Relaxed structures from a DFT study of NH2 adsorbed on α-cristobalite SiO2(101) with 2.4 OSiMe3 and 2.4 OH per nm²

They can include metastable forms and reference structures, such as a clean host or a free molecule. Learned potentials proposed many of the starting structures, and made any amorphous part.

A slab (C12H50NO64Si36, net moment 1 μB), relaxed in r2SCAN+rVV10 with the first 40 atoms held:
163
Lattice="12.8567 0 0 -2.0524 12.6918 0 0 0 29" pbc="T T F"
H 7.08 2.814 5
H 3.353 5.987 5
H -0.375 9.16 5
H 8.755 12.333 5
H 1.73 0.184 5.474
H 10.859 3.357 5.474
H 7.132 6.53 5.474
H 3.405 9.703 5.474
O 5.86 1.102 6.332
O 2.133 4.275 6.332
O 11.262 7.448 6.332
O 7.535 10.621 6.332
Si 6.589 2.542 6.355
Si 2.862 5.715 6.355
Si -0.866 8.888 6.355
Si 8.264 12.061 6.355
Si 2.254 0.294 6.843
O 9.267 0.518 6.773
Si 11.383 3.467 6.843
O 5.539 3.691 6.773
Si 7.656 6.64 6.843
O 1.812 6.864 6.773
Si 3.929 9.813 6.843
O 10.941 10.037 6.773
O 0 2.816 6.898
O 9.129 5.989 6.898
O 5.402 9.162 6.898
O 1.675 12.335 6.898
Si 5.232 0.017 7.345
O 2.383 1.84 7.29
Si 1.505 3.19 7.345
O 11.512 5.013 7.29
Si 10.634 6.363 7.345
O 7.785 8.186 7.29
Si 6.907 9.536 7.345
O 4.058 11.358 7.29
O 7.806 2.577 7.414
O 4.078 5.75 7.414
O 0.351 8.923 7.414
O 9.48 12.096 7.414
Si 9.104 1.723 7.834
Si 5.376 4.89 7.846
Si 1.651 8.067 7.841
O 10.411 2.671 7.866
O 6.681 5.843 7.866
O 2.955 9.02 7.865
Si 10.777 11.236 7.851
O -0.773 12.188 7.866
O 5.284 0.65 8.829
O 1.532 3.806 8.846
O 10.674 7 8.83
O 6.92 10.134 8.855
O 8.883 1.123 9.309
O 5.173 4.275 9.323
O 1.458 7.475 9.327
O 10.568 10.651 9.342
O 9.541 5.107 10.216
O 2.074 11.448 10.21
Si 4.809 0.221 10.306
O 0.44 1.92 10.283
Si 1.097 3.395 10.347
Si 10.21 6.577 10.317
O 5.829 8.256 10.32
Si 6.476 9.732 10.361
O 11.072 0.569 10.687
O 7.351 3.723 10.742
Si 9.585 1.185 10.756
O 3.701 1.263 10.844
Si 5.853 4.325 10.788
O 3.62 6.936 10.781
Si 2.13 7.542 10.794
O -0.14 10.108 10.78
Si -1.643 10.696 10.824
O 0.001 4.429 10.933
O 9.117 7.624 10.873
O 5.386 10.786 10.929
O 6.056 0.259 11.325
Si 12.535 0.905 11.291
O 9.703 2.706 11.305
O 2.364 3.446 11.347
Si 8.846 4.075 11.253
O 5.952 5.841 11.331
O 11.476 6.608 11.314
O 2.189 9.065 11.345
Si 1.362 10.446 11.263
Si 5.11 7.228 11.353
O 7.742 9.795 11.364
O -1.549 12.213 11.388
O 8.677 0.312 11.751
Si 3.609 2.537 11.837
O 4.959 3.423 11.784
O 1.223 6.652 11.778
O 10.322 9.795 11.818
Si 5.281 12.109 11.849
Si -0.119 5.756 11.852
Si 8.98 8.892 11.875
O 12.461 1.516 12.792
O 8.88 4.674 12.76
O 1.408 11.09 12.764
H 12.091 2.397 12.905
H 8.348 5.455 12.944
O 5.143 7.75 12.865
H 1.083 11.989 12.885
O 3.378 1.981 13.33
H 4.461 8.335 13.298
O -0.321 5.358 13.399
O 8.75 8.365 13.37
O 5.103 11.778 13.417
H -0.011 8.434 13.545
H 7.611 2.252 13.552
H 11.136 8.15 13.87
H 2.804 10.053 13.865
H 5.976 1.796 14.024
H 3.796 4.939 14.218
H 6.698 6.181 14.214
N 3.432 9.322 14.216
H 6.193 9.673 14.224
C 7.019 1.788 14.345
C -0.72 8.06 14.289
H 9.897 0.98 14.391
H 0.897 3.542 14.44
H 7.889 11.917 14.352
Si 7.62 0.059 14.694
H 5.196 3.996 14.721
H 2.171 6.781 14.681
Si -0.256 6.32 14.762
C 9.485 0.081 14.853
Si 3.164 2.617 14.855
C 4.146 4.198 14.942
Si 8.062 8.144 14.858
H 0.83 1.887 15.045
H 8.211 5.639 14.995
C 7.427 6.399 15
C 1.345 2.844 15.149
C 6.675 9.343 15.143
H 7.112 2.427 15.229
H -0.657 8.725 15.155
H 3.466 9.435 15.231
C 1.475 6.413 15.441
H 10.44 5.447 15.588
H 7.044 10.218 15.677
H 1.849 5.461 15.813
H 5.911 8.868 15.765
H 9.804 0.067 15.899
H 3.406 0.374 15.866
H 4.093 4.657 15.932
C 11.461 5.487 15.973
H 6.895 6.299 15.951
H 9.755 9.487 16.049
H 3.671 11.903 16.035
H 4.88 1.32 16.103
C 3.793 1.373 16.086
H 11.793 4.457 16.125
H 1.164 3.219 16.16
H 10.154 7.772 16.19
C 9.334 8.486 16.175
C 4.738 12.051 16.211
H 1.488 7.125 16.272
H 5.172 11.096 16.505
H 11.444 5.981 16.946
H 6.89 0.045 17.057
H 3.456 1.639 17.091
H 8.844 8.456 17.152

A slab (C12H50NO64Si36, net moment 1 μB), relaxed in r2SCAN+rVV10 with the first 40 atoms held:
163
Lattice="12.8567 0 0 -2.0524 12.6918 0 0 0 29" pbc="T T F"
H 7.08 2.814 5
H 3.353 5.987 5
H -0.375 9.16 5
H 8.755 12.333 5
H 1.73 0.184 5.474
H 10.859 3.357 5.474
H 7.132 6.53 5.474
H 3.405 9.703 5.474
O 5.86 1.102 6.332
O 2.133 4.275 6.332
O 11.262 7.448 6.332
O 7.535 10.621 6.332
Si 6.589 2.542 6.355
Si 2.862 5.715 6.355
Si -0.866 8.888 6.355
Si 8.264 12.061 6.355
Si 2.254 0.294 6.843
O 9.267 0.518 6.773
Si 11.383 3.467 6.843
O 5.539 3.691 6.773
Si 7.656 6.64 6.843
O 1.812 6.864 6.773
Si 3.929 9.813 6.843
O 10.941 10.037 6.773
O 0 2.816 6.898
O 9.129 5.989 6.898
O 5.402 9.162 6.898
O 1.675 12.335 6.898
Si 5.232 0.017 7.345
O 2.383 1.84 7.29
Si 1.505 3.19 7.345
O 11.512 5.013 7.29
Si 10.634 6.363 7.345
O 7.785 8.186 7.29
Si 6.907 9.536 7.345
O 4.058 11.358 7.29
O 7.806 2.577 7.414
O 4.078 5.75 7.414
O 0.351 8.923 7.414
O 9.48 12.096 7.414
Si 9.106 1.721 7.839
Si 5.375 4.892 7.844
Si 1.648 8.07 7.836
O 10.408 2.676 7.866
O 6.682 5.842 7.867
O 2.958 9.015 7.865
Si 10.777 11.234 7.851
O -0.774 12.188 7.865
O 5.284 0.637 8.837
O 10.688 7.006 8.826
O 6.947 10.151 8.845
O 1.498 3.789 8.859
O 8.917 1.114 9.317
O 5.155 4.302 9.329
O 1.427 7.486 9.319
O 10.58 10.613 9.328
O 9.606 5.081 10.205
O 2.091 11.418 10.21
Si 4.824 0.189 10.318
Si 10.251 6.562 10.312
O 5.879 8.227 10.25
Si 6.511 9.712 10.335
O 0.467 1.903 10.355
Si 1.109 3.379 10.381
O 7.359 3.778 10.681
O 3.633 6.932 10.654
O 11.1 0.583 10.755
Si 9.603 1.165 10.776
Si 5.849 4.332 10.786
Si 2.144 7.538 10.759
O -0.11 10.049 10.762
Si -1.609 10.657 10.802
O 3.726 1.227 10.882
O 9.134 7.577 10.882
O 5.396 10.727 10.917
O 0.032 4.409 11.021
Si 8.849 4.076 11.22
O 6.085 0.213 11.325
O 9.651 2.686 11.335
O 2.423 3.45 11.323
O 11.518 6.606 11.305
Si 5.1 7.231 11.261
O 2.236 9.046 11.348
O 7.764 9.759 11.349
Si 1.381 10.42 11.274
O -1.498 12.171 11.339
Si 12.579 0.871 11.369
O 5.91 5.838 11.383
O 8.698 0.257 11.746
Si 3.639 2.523 11.845
O 5.008 3.385 11.777
O 1.278 6.632 11.761
O 10.345 9.761 11.8
Si 5.305 12.053 11.843
Si -0.082 5.769 11.884
Si 9.005 8.862 11.865
O 8.846 4.703 12.727
O 5.027 7.843 12.762
O 1.405 11.063 12.765
O 12.579 1.37 12.885
H 8.456 5.574 12.855
H 4.656 8.723 12.878
H 0.991 11.923 12.891
H 11.957 2.039 13.286
H 0.061 8.619 13.288
O 3.41 2.021 13.354
O 8.746 8.323 13.351
O 5.143 11.641 13.39
O -0.29 5.525 13.469
H 7.746 2.068 13.688
H 11.276 8.336 13.85
H 10.257 3.743 13.866
H 6.041 1.705 13.954
C -0.534 8.301 14.146
N 11.027 3.14 14.172
H 4.043 4.973 14.163
H 2.432 6.923 14.236
H 9.917 0.15 14.319
C 7.037 1.626 14.393
H 1.028 3.731 14.393
H 6.379 9.782 14.457
H 5.373 3.942 14.685
Si 0.015 6.617 14.703
H 7.231 5.938 14.766
Si 5.45 12.549 14.758
Si 3.251 2.712 14.859
C 4.341 4.226 14.902
Si 8.235 8.192 14.919
H -0.378 9.046 14.931
H 0.893 2.135 15.12
H 11.305 3.473 15.097
H 8.963 5.794 15.099
C 1.826 6.697 15.116
H 5.773 8.246 15.065
C 1.454 3.072 15.15
C 6.571 8.981 15.171
C 7.267 12.512 15.174
H 7.059 2.236 15.301
C 8.068 6.378 15.316
H 7.621 11.527 15.477
H 2.195 5.771 15.555
H 9.73 10.02 15.67
H 1.989 7.499 15.842
H 3.366 11.728 15.784
H 4.324 4.708 15.883
H 3.299 0.512 15.981
H 9.521 0.512 15.997
H 10.868 5.92 16.028
C 9.486 9.016 16.028
H 4.872 1.303 16.116
C 3.797 1.473 16.132
H 1.31 3.53 16.133
H 10.417 8.455 16.097
C 4.41 11.784 16.097
C -0.916 6.01 16.201
H 6.517 9.404 16.177
H 4.747 10.768 16.306
H 7.843 6.259 16.38
H -0.537 5.038 16.526
H -0.775 6.703 17.035
H 9.076 9.112 17.037
H 4.456 12.353 17.029
H 3.53 1.827 17.131

A slab (C12H50NO64Si36, net moment 1 μB), relaxed in r2SCAN+rVV10 with the first 40 atoms held:
163
Lattice="12.8567 0 0 -2.0524 12.6918 0 0 0 29" pbc="T T F"
H 7.08 2.814 5
H 3.353 5.987 5
H -0.375 9.16 5
H 8.755 12.333 5
H 1.73 0.184 5.474
H 10.859 3.357 5.474
H 7.132 6.53 5.474
H 3.405 9.703 5.474
O 5.86 1.102 6.332
O 2.133 4.275 6.332
O 11.262 7.448 6.332
O 7.535 10.621 6.332
Si 6.589 2.542 6.355
Si 2.862 5.715 6.355
Si -0.866 8.888 6.355
Si 8.264 12.061 6.355
Si 2.254 0.294 6.843
O 9.267 0.518 6.773
Si 11.383 3.467 6.843
O 5.539 3.691 6.773
Si 7.656 6.64 6.843
O 1.812 6.864 6.773
Si 3.929 9.813 6.843
O 10.941 10.037 6.773
O 0 2.816 6.898
O 9.129 5.989 6.898
O 5.402 9.162 6.898
O 1.675 12.335 6.898
Si 5.232 0.017 7.345
O 2.383 1.84 7.29
Si 1.505 3.19 7.345
O 11.512 5.013 7.29
Si 10.634 6.363 7.345
O 7.785 8.186 7.29
Si 6.907 9.536 7.345
O 4.058 11.358 7.29
O 7.806 2.577 7.414
O 4.078 5.75 7.414
O 0.351 8.923 7.414
O 9.48 12.096 7.414
Si 9.104 1.724 7.83
Si 5.376 4.89 7.85
Si 1.648 8.069 7.839
O 10.411 2.672 7.866
O 6.681 5.844 7.866
O 2.957 9.015 7.866
Si 10.778 11.234 7.856
O -0.774 12.189 7.865
O 5.295 0.624 8.838
O 1.534 3.805 8.846
O 10.672 7.001 8.83
O 6.923 10.15 8.849
O 8.876 1.126 9.302
O 5.18 4.295 9.339
O 1.422 7.484 9.321
O 10.585 10.642 9.348
O 9.549 5.092 10.2
Si 4.82 0.204 10.32
O 0.467 1.893 10.273
Si 1.103 3.376 10.344
Si 10.217 6.563 10.315
O 5.83 8.252 10.274
Si 6.48 9.73 10.346
O 2.084 11.431 10.254
O 11.079 0.579 10.66
Si 9.589 1.183 10.742
O 3.604 6.927 10.697
O 3.723 1.27 10.826
O 7.346 3.758 10.778
Si 5.84 4.336 10.815
Si 2.11 7.528 10.778
O -0.129 10.098 10.815
Si -1.635 10.678 10.838
O -0.01 4.393 10.932
O 9.117 7.595 10.889
O 5.38 10.757 10.943
O 6.069 0.245 11.342
Si 12.539 0.896 11.283
O 9.689 2.697 11.307
O 2.368 3.439 11.345
Si 8.856 4.08 11.259
O 11.485 6.586 11.309
Si 5.077 7.236 11.284
O 7.741 9.773 11.35
Si 1.373 10.431 11.318
O 5.907 5.854 11.381
O 2.194 9.035 11.368
O -1.566 12.195 11.404
O 8.695 0.286 11.725
Si 3.608 2.525 11.841
O 4.952 3.426 11.808
Si -0.117 5.723 11.85
O 1.232 6.608 11.76
O 10.318 9.769 11.82
Si 8.974 8.872 11.879
Si 5.298 12.095 11.855
O 12.449 1.522 12.776
O 8.934 4.692 12.758
O 5.026 7.83 12.795
O 1.428 11.047 12.816
H 12.099 2.412 12.88
H 8.454 5.505 12.941
H 4.588 8.676 12.932
H 1.167 11.962 12.961
O 3.365 1.937 13.311
O -0.316 5.328 13.396
O 8.697 8.351 13.369
O 5.171 11.751 13.421
H 0.027 8.428 13.543
H 7.971 2.252 13.72
H 11.184 8.111 13.894
H 10.109 0.379 14.014
H 6.279 1.852 14.038
H 6.289 9.809 14.246
H 6.762 6.061 14.268
C -0.662 8.035 14.295
C 7.296 1.766 14.428
H 0.985 3.479 14.533
H 2.254 6.612 14.532
H 3.979 4.628 14.658
Si 5.705 12.679 14.701
Si -0.184 6.295 14.753
H 7.917 11.515 14.829
C 7.561 12.546 14.833
Si 3.143 2.313 14.915
Si 8.014 8.118 14.862
H 0.736 1.81 15.038
H 8.311 5.618 15.026
C 7.492 6.338 15.036
C 6.507 9.187 15.114
C 1.348 2.698 15.204
H 5.28 3.558 15.167
H -0.595 8.697 15.162
C 4.222 3.784 15.309
C 1.58 6.331 15.346
H 5.63 8.564 15.302
H 7.35 2.335 15.361
H 0.885 12.659 15.602
H 4.626 0.459 15.704
H 1.913 5.376 15.75
H 10.523 5.481 15.662
H 9.948 0.315 15.768
C 3.6 0.793 15.876
C 11.555 5.512 16.017
H 6.98 6.228 15.997
H 9.641 9.584 16.008
H 6.653 9.848 15.97
N 4.824 12.097 16.049
H 1.687 7.083 16.133
H 10.14 7.896 16.147
H 1.192 3.033 16.233
H 11.871 4.482 16.201
C 9.279 8.563 16.153
H 4.769 11.111 16.247
H 4.082 4.118 16.341
H 4.78 12.645 16.896
H 3.475 0.96 16.95
H 11.574 6.044 16.971
H 8.819 8.511 17.144
H 5.737 2.223 17.402
C 6.425 2.124 18.227
H 7.396 2.592 18.18
H 6.123 1.602 19.122

A slab (C12H50NO64Si36, net moment 1 μB), relaxed in r2SCAN+rVV10 with the first 40 atoms held:
163
Lattice="12.8567 0 0 -2.0524 12.6918 0 0 0 29" pbc="T T F"
H 7.08 2.814 5
H 3.353 5.987 5
H -0.375 9.16 5
H 8.755 12.333 5
H 1.73 0.184 5.474
H 10.859 3.357 5.474
H 7.132 6.53 5.474
H 3.405 9.703 5.474
O 5.86 1.102 6.332
O 2.133 4.275 6.332
O 11.262 7.448 6.332
O 7.535 10.621 6.332
Si 6.589 2.542 6.355
Si 2.862 5.715 6.355
Si -0.866 8.888 6.355
Si 8.264 12.061 6.355
Si 2.254 0.294 6.843
O 9.267 0.518 6.773
Si 11.383 3.467 6.843
O 5.539 3.691 6.773
Si 7.656 6.64 6.843
O 1.812 6.864 6.773
Si 3.929 9.813 6.843
O 10.941 10.037 6.773
O 0 2.816 6.898
O 9.129 5.989 6.898
O 5.402 9.162 6.898
O 1.675 12.335 6.898
Si 5.232 0.017 7.345
O 2.383 1.84 7.29
Si 1.505 3.19 7.345
O 11.512 5.013 7.29
Si 10.634 6.363 7.345
O 7.785 8.186 7.29
Si 6.907 9.536 7.345
O 4.058 11.358 7.29
O 7.806 2.577 7.414
O 4.078 5.75 7.414
O 0.351 8.923 7.414
O 9.48 12.096 7.414
Si 9.104 1.722 7.835
Si 5.376 4.891 7.847
Si 1.648 8.069 7.838
O 10.411 2.671 7.866
O 6.681 5.844 7.866
O 2.957 9.015 7.865
Si 10.777 11.235 7.853
O -0.774 12.188 7.865
O 5.295 0.631 8.838
O 10.68 6.997 8.83
O 6.928 10.149 8.849
O 1.52 3.798 8.852
O 8.883 1.121 9.309
O 5.178 4.296 9.334
O 1.426 7.488 9.323
O 10.578 10.639 9.342
O 9.632 5.047 10.213
O 2.134 11.382 10.204
Si 4.851 0.163 10.315
O 0.499 1.87 10.294
Si 10.265 6.532 10.318
O 5.905 8.198 10.256
Si 6.522 9.69 10.345
Si 1.132 3.355 10.36
O 3.64 6.942 10.648
O 11.098 0.575 10.655
O 7.38 3.773 10.717
Si 9.598 1.15 10.751
Si 5.863 4.312 10.798
Si 2.14 7.516 10.768
O -0.109 10.094 10.76
Si -1.621 10.66 10.822
O 3.738 1.183 10.88
O 9.151 7.538 10.91
O 0.033 4.351 11.005
O 5.405 10.676 10.978
O 6.112 0.188 11.319
Si 12.556 0.875 11.293
O 9.671 2.655 11.345
O 2.432 3.406 11.316
Si 8.878 4.06 11.256
O 11.554 6.58 11.283
Si 5.106 7.217 11.267
O 7.795 9.74 11.331
Si 1.389 10.414 11.27
O 5.894 5.815 11.407
O 2.199 9.018 11.381
O -1.555 12.168 11.408
O 8.73 0.211 11.722
Si 3.651 2.482 11.841
O 5.016 3.346 11.77
O 1.299 6.568 11.751
O 10.363 9.725 11.804
Si -0.07 5.717 11.873
Si 9.017 8.833 11.877
Si 5.324 12.033 11.865
O 12.464 1.482 12.793
O 8.912 4.677 12.753
O 5.031 7.845 12.763
O 1.427 11.079 12.754
H 12.098 2.364 12.911
H 8.488 5.526 12.909
H 4.707 8.748 12.851
H 1.078 11.968 12.877
O 3.408 1.959 13.339
O -0.289 5.405 13.434
O 8.74 8.325 13.367
H 0.104 8.482 13.397
O 5.166 11.69 13.43
H 7.816 2.148 13.598
H 11.279 8.245 13.865
H 6.135 1.753 13.957
H 10.042 0.24 14.112
H 3.957 4.893 14.204
C -0.549 8.157 14.212
C 7.154 1.706 14.347
H 0.993 3.593 14.441
H 2.352 6.713 14.427
H 6.387 9.826 14.409
H 2.27 10.049 14.444
H 6.989 5.99 14.524
H 5.317 3.896 14.72
Si -0.082 6.436 14.742
Si 5.605 12.646 14.74
Si 3.233 2.603 14.868
C 4.276 4.147 14.936
Si 8.155 8.131 14.906
H -0.401 8.863 15.033
C 7.45 12.582 14.994
H 0.88 1.951 15.078
H 8.64 5.655 15.081
H 5.716 8.352 15.107
H 7.207 2.34 15.236
C 1.424 2.896 15.162
C 7.79 6.327 15.191
C 6.554 9.049 15.154
H 3.492 9.313 15.202
H 7.804 11.577 15.232
C 1.697 6.48 15.271
N 2.547 9.681 15.363
H 2.034 5.546 15.717
H 9.779 0.541 15.829
H 10.654 5.736 15.823
H 3.415 0.356 15.894
H 4.241 4.619 15.921
H 9.7 9.809 15.859
H 1.822 7.279 16.008
H 3.658 11.802 16.037
C 3.843 1.343 16.086
H 4.928 1.25 16.063
C 11.71 5.742 16.098
H 10.337 8.186 16.11
C 9.424 8.779 16.101
H 6.555 9.518 16.14
H 1.255 3.295 16.165
H 7.411 6.21 16.211
C 4.716 11.985 16.232
H 12.003 4.711 16.309
H 5.15 11.044 16.57
H 11.816 6.317 17.021
H 6.836 0.002 17.061
H 3.558 1.631 17.101
H 9.011 8.774 17.113
